Relaxed structures: F-43m ScPdSb(110) on Pnnm FeSe2(001)

4 cells of ScPdSb(110) on 4 of FeSe2(001), with [1-1-2] along [110]; the film is strained by +0.6% and −3.8% in the plane and +1.6% along its normal. The learned potential PET-MAD placed the film on the substrate, for up to three pairs of terminations. DFT then relaxed up to 6 Å on each side of the interface, with the rest of the substrate held and the rest of the film rigid, and the same atoms of each slab alone.

The interface (52 Fe, 40 Pd, 40 Sb, 40 Sc and 104 Se atoms), relaxed in r2SCAN+rVV10:
276
Lattice="4.7704 5.745 0 -9.5407 11.4899 0 0 0 57.6" pbc="T T F"
Se 0.958 2.055 6.624
Se -0.958 3.684 6.617
Se -3.813 7.8 6.624
Se 0.958 7.8 6.624
Se -5.728 9.429 6.617
Se -0.958 9.429 6.617
Se -3.813 13.545 6.624
Se -5.728 15.174 6.617
Fe 0 5.743 6.913
Fe 4.77 5.743 6.913
Fe -4.77 11.488 6.913
Fe 0 11.488 6.913
Fe -2.384 2.871 8.406
Fe -7.154 8.616 8.406
Fe -2.383 8.616 8.406
Fe -7.154 14.361 8.406
Se -3.377 4.964 8.471
Se 1.393 4.964 8.471
Se -1.391 6.523 8.474
Se 3.379 6.523 8.474
Se -8.148 10.709 8.471
Se -3.377 10.709 8.471
Se -6.162 12.268 8.474
Se -1.391 12.268 8.474
Se 1.018 2.126 10.203
Se -1.019 3.619 10.204
Fe -4.767 5.744 10.219
Fe 0.003 5.744 10.219
Se -3.752 7.871 10.203
Se 1.018 7.871 10.203
Se -5.79 9.364 10.204
Se -1.019 9.364 10.204
Fe -9.537 11.489 10.219
Fe -4.767 11.489 10.219
Se -3.752 13.616 10.203
Se -5.79 15.109 10.204
Fe -2.385 2.873 11.996
Fe 2.385 2.873 11.996
Se -3.403 4.995 11.996
Se 1.367 4.995 11.996
Se -1.367 6.495 11.996
Se 3.403 6.495 11.996
Fe -7.156 8.617 11.996
Fe -2.385 8.617 11.996
Se -8.174 10.74 11.996
Se -3.403 10.74 11.996
Se -6.137 12.24 11.996
Se -1.367 12.24 11.996
Fe 0 0 13.782
Se 1.018 2.122 13.782
Se -1.018 3.623 13.782
Fe -4.77 5.745 13.782
Fe 0 5.745 13.782
Se -3.752 7.867 13.782
Se 1.018 7.867 13.782
Se -5.788 9.368 13.782
Se -1.018 9.368 13.782
Fe -4.77 11.49 13.782
Se -3.752 13.612 13.782
Se -5.788 15.113 13.782
Fe -2.385 2.873 15.568
Fe 2.385 2.873 15.568
Se -3.403 4.995 15.568
Se 1.367 4.995 15.568
Se -1.367 6.495 15.568
Se 3.403 6.495 15.568
Fe -7.156 8.617 15.568
Fe -2.385 8.617 15.568
Se -8.174 10.74 15.568
Se -3.403 10.74 15.568
Se -6.137 12.24 15.568
Se -1.367 12.24 15.568
Fe 0 0 17.354
Se 1.018 2.122 17.354
Se -1.018 3.623 17.354
Fe -4.77 5.745 17.354
Fe 0 5.745 17.354
Se -3.752 7.867 17.354
Se 1.018 7.867 17.354
Se -5.788 9.368 17.354
Se -1.018 9.368 17.354
Fe -4.77 11.49 17.354
Se -3.752 13.612 17.354
Se -5.788 15.113 17.354
Fe -2.385 2.873 19.14
Fe 2.385 2.873 19.14
Se -3.403 4.995 19.14
Se 1.367 4.995 19.14
Se -1.367 6.495 19.14
Se 3.403 6.495 19.14
Fe -7.156 8.617 19.14
Fe -2.385 8.617 19.14
Se -8.174 10.74 19.14
Se -3.403 10.74 19.14
Se -6.137 12.24 19.14
Se -1.367 12.24 19.14
Fe 0 0 20.926
Se 1.018 2.122 20.926
Se -1.018 3.623 20.926
Fe -4.77 5.745 20.926
Fe 0 5.745 20.926
Se -3.752 7.867 20.926
Se 1.018 7.867 20.926
Se -5.788 9.368 20.926
Se -1.018 9.368 20.926
Fe -4.77 11.49 20.926
Se -3.752 13.612 20.926
Se -5.788 15.113 20.926
Fe -2.385 2.873 22.711
Fe 2.385 2.873 22.711
Se -3.403 4.995 22.711
Se 1.367 4.995 22.711
Se -1.367 6.495 22.711
Se 3.403 6.495 22.711
Fe -7.156 8.617 22.711
Fe -2.385 8.617 22.711
Se -8.174 10.74 22.711
Se -3.403 10.74 22.711
Se -6.137 12.24 22.711
Se -1.367 12.24 22.711
Fe -4.769 5.743 24.441
Se -1.001 9.379 24.412
Se 1.041 2.105 24.543
Se -1.018 3.6 24.494
Fe -0.007 5.733 24.467
Se 1.022 7.838 24.462
Se -3.793 7.881 24.468
Se -5.817 9.399 24.507
Fe -9.533 11.482 24.538
Fe -4.77 11.514 24.499
Se -3.745 13.63 24.548
Se -5.8 15.122 24.566
Se -3.418 4.96 26.14
Se -1.409 6.526 26.114
Fe -2.324 8.689 26.099
Fe 2.334 8.582 26.25
Se -3.338 10.77 26.155
Se -1.267 12.255 26.241
Se 1.272 4.99 26.334
Se 3.376 6.484 26.3
Fe 2.329 2.895 26.397
Fe -7.071 8.594 26.386
Se -8.152 10.714 26.405
Se -6.091 12.253 26.372
Se -1.087 9.467 27.825
Fe -4.692 5.651 27.88
Fe -0.303 5.776 27.943
Fe -4.638 11.388 27.947
Fe -0.028 0.079 28.028
Se -1.192 3.668 28.008
Se 0.881 7.769 28.032
Se -5.356 9.278 27.965
Se 0.87 2.161 28.09
Se -3.514 13.373 28.205
Se -5.902 15.311 28.325
Se -2.744 6.512 28.941
Sc -3.77 8.595 30.168
Pd -5.896 10.319 30.214
Sc -5.165 12.99 30.167
Pd 2.091 2.959 30.345
Sc -2.569 4.188 30.295
Sc 3.168 5.649 30.327
Sb -8.145 11.774 30.302
Pd -4.793 6.004 30.525
Pd 1.181 7.53 30.515
Sb -1.981 13.492 30.518
Sb 0.295 4.98 30.553
Sb -0.883 9.247 30.745
Pd -0.118 0.171 32.625
Sc 0.763 2.707 32.622
Sc -7.533 9.945 32.603
Sb -4.589 10.624 32.584
Pd -3.694 13.174 32.577
Sb -5.821 14.88 32.589
Pd -1.306 4.539 32.73
Sc -0.391 7.064 32.736
Sb 2.615 7.741 32.699
Sc -1.604 11.383 32.714
Sb -3.366 6.322 32.754
Pd -2.548 8.862 32.781
Pd 2.281 3.078 34.904
Sc -2.797 4.191 34.946
Sc 3.173 5.605 34.913
Pd -6.078 10.284 34.906
Sb -8.177 12.024 34.912
Sc -5.185 12.798 34.883
Sb -2.231 13.49 34.912
Sb 0.2 4.85 34.955
Pd -4.902 5.977 34.969
Pd 1.1 7.401 34.954
Sc -4.017 8.504 34.959
Sb -1.003 9.171 34.972
Pd -0.114 0.221 37.198
Sc 0.779 2.747 37.199
Pd -1.307 4.53 37.198
Sb -3.4 6.295 37.196
Sc -0.413 7.056 37.199
Sb 2.563 7.731 37.196
Pd -2.499 8.839 37.198
Sc -7.569 9.929 37.199
Sb -4.592 10.603 37.196
Sc -1.606 11.365 37.199
Pd -3.692 13.147 37.198
Sb -5.785 14.912 37.196
Pd 2.271 3.094 39.472
Sc -2.798 4.184 39.473
Sb 0.178 4.859 39.47
Sc 3.165 5.62 39.473
Pd -4.885 5.966 39.472
Pd 1.078 7.402 39.472
Sc -3.991 8.492 39.473
Sb -1.014 9.167 39.47
Pd -6.077 10.275 39.472
Sb -8.17 12.04 39.47
Sc -5.183 12.801 39.473
Sb -2.207 13.476 39.47
Pd -0.114 0.221 41.746
Sc 0.779 2.747 41.746
Pd -1.307 4.53 41.746
Sb -3.4 6.295 41.744
Sc -0.413 7.056 41.746
Sb 2.563 7.731 41.744
Pd -2.499 8.839 41.746
Sc -7.569 9.929 41.746
Sb -4.592 10.603 41.744
Sc -1.606 11.365 41.746
Pd -3.692 13.147 41.746
Sb -5.785 14.912 41.744
Pd 2.271 3.094 44.019
Sc -2.798 4.184 44.02
Sb 0.178 4.859 44.017
Sc 3.165 5.62 44.02
Pd -4.885 5.966 44.019
Pd 1.078 7.402 44.019
Sc -3.991 8.492 44.02
Sb -1.014 9.167 44.017
Pd -6.077 10.275 44.019
Sb -8.17 12.04 44.017
Sc -5.183 12.801 44.02
Sb -2.207 13.476 44.017
Pd -0.114 0.221 46.293
Sc 0.779 2.747 46.294
Pd -1.307 4.53 46.293
Sb -3.4 6.295 46.291
Sc -0.413 7.056 46.294
Sb 2.563 7.731 46.291
Pd -2.499 8.839 46.293
Sc -7.569 9.929 46.294
Sb -4.592 10.603 46.291
Sc -1.606 11.365 46.294
Pd -3.692 13.147 46.293
Sb -5.785 14.912 46.291
Pd 2.268 3.093 48.53
Pd -4.887 5.965 48.53
Pd 1.076 7.402 48.53
Pd -6.08 10.274 48.53
Sc -2.809 4.188 48.591
Sb 0.185 4.854 48.564
Sc 3.154 5.624 48.591
Sc -4.002 8.496 48.591
Sb -1.008 9.162 48.564
Sb -8.164 12.035 48.564
Sc -5.194 12.805 48.591
Sb -2.201 13.471 48.564
Sc 0.721 2.697 50.7
Pd -1.394 4.466 50.725
Pd 4.569 5.902 50.725
Sc -0.472 7.006 50.7
Pd -2.586 8.774 50.725
Sc -7.627 9.878 50.7
Sc -1.664 11.314 50.7
Pd -3.779 13.083 50.725
Sb -3.503 6.216 50.999
Sb 2.46 7.652 50.999
Sb -4.695 10.524 50.999
Sb -5.888 14.833 50.999

The strained slab of F-43m ScPdSb(110) alone (40 Pd, 40 Sb and 40 Sc atoms), relaxed in r2SCAN+rVV10:
120
Lattice="4.7704 5.745 0 -9.5407 11.4899 0 0 0 34.56" pbc="T T F"
Sb 0.028 4.776 6.897
Sb -1.164 9.085 6.897
Sb -8.32 11.957 6.897
Sb -2.357 13.393 6.897
Pd 2.18 3.028 7.198
Sc -2.897 4.126 7.186
Sc 3.066 5.562 7.186
Pd 0.987 7.336 7.198
Sc -4.089 8.435 7.186
Pd -6.168 10.209 7.198
Pd -0.205 11.645 7.198
Sc -5.282 12.744 7.186
Sc 0.747 2.755 9.299
Sb -3.412 6.292 9.326
Sc -0.445 7.064 9.299
Sb 2.551 7.728 9.326
Sc -7.601 9.936 9.299
Sb -4.604 10.601 9.326
Sc -1.638 11.373 9.299
Sb -5.797 14.909 9.326
Pd -0.168 0.217 9.359
Pd -1.361 4.525 9.359
Pd -2.553 8.834 9.359
Pd -3.746 13.143 9.359
Pd 2.25 3.098 11.592
Sc -2.828 4.186 11.602
Sb 0.155 4.859 11.595
Sc 3.135 5.622 11.602
Pd -4.906 5.97 11.592
Pd 1.057 7.406 11.592
Sc -4.021 8.495 11.602
Sb -1.038 9.168 11.595
Pd -6.098 10.279 11.592
Sb -8.193 12.041 11.595
Sc -5.214 12.804 11.602
Sb -2.23 13.477 11.595
Pd -0.138 0.228 13.861
Sc 0.756 2.754 13.861
Pd -1.33 4.537 13.861
Sb -3.423 6.301 13.858
Sc -0.436 7.063 13.861
Sb 2.54 7.738 13.858
Pd -2.523 8.845 13.861
Sc -7.592 9.935 13.861
Sb -4.616 10.61 13.858
Sc -1.629 11.372 13.861
Pd -3.715 13.154 13.861
Sb -5.808 14.919 13.858
Pd 2.248 3.1 16.134
Sc -2.822 4.19 16.135
Sb 0.155 4.865 16.132
Sc 3.141 5.627 16.135
Pd -4.908 5.973 16.134
Pd 1.055 7.409 16.134
Sc -4.014 8.499 16.135
Sb -1.038 9.174 16.132
Pd -6.1 10.282 16.134
Sb -8.193 12.046 16.132
Sc -5.207 12.808 16.135
Sb -2.23 13.483 16.132
Pd -0.138 0.228 18.408
Sc 0.756 2.754 18.408
Pd -1.33 4.537 18.408
Sb -3.423 6.301 18.406
Sc -0.436 7.063 18.408
Sb 2.54 7.738 18.406
Pd -2.523 8.845 18.408
Sc -7.592 9.935 18.408
Sb -4.616 10.61 18.406
Sc -1.629 11.372 18.408
Pd -3.715 13.154 18.408
Sb -5.808 14.919 18.406
Pd 2.248 3.1 20.682
Sc -2.822 4.19 20.682
Sb 0.155 4.865 20.68
Sc 3.141 5.627 20.682
Pd -4.908 5.973 20.682
Pd 1.055 7.409 20.682
Sc -4.014 8.499 20.682
Sb -1.038 9.174 20.68
Pd -6.1 10.282 20.682
Sb -8.193 12.046 20.68
Sc -5.207 12.808 20.682
Sb -2.23 13.483 20.68
Pd -0.138 0.228 22.955
Sc 0.756 2.754 22.956
Pd -1.33 4.537 22.955
Sb -3.423 6.301 22.953
Sc -0.436 7.063 22.956
Sb 2.54 7.738 22.953
Pd -2.523 8.845 22.955
Sc -7.592 9.935 22.956
Sb -4.616 10.61 22.953
Sc -1.629 11.372 22.956
Pd -3.715 13.154 22.955
Sb -5.808 14.919 22.953
Pd 2.245 3.1 25.192
Sb 0.161 4.861 25.226
Pd -4.91 5.972 25.192
Pd 1.053 7.408 25.192
Sb -1.031 9.169 25.226
Pd -6.103 10.281 25.192
Sb -8.187 12.042 25.226
Sb -2.224 13.478 25.226
Sc -2.832 4.194 25.254
Sc 3.131 5.631 25.254
Sc -4.025 8.503 25.254
Sc -5.218 12.812 25.254
Sc 0.697 2.704 27.362
Pd -1.417 4.472 27.387
Pd 4.546 5.909 27.387
Sc -0.495 7.012 27.362
Pd -2.61 8.781 27.387
Sc -7.651 9.885 27.362
Sc -1.688 11.321 27.362
Pd -3.802 13.09 27.387
Sb -3.526 6.222 27.662
Sb 2.437 7.659 27.662
Sb -4.719 10.531 27.662
Sb -5.911 14.84 27.662
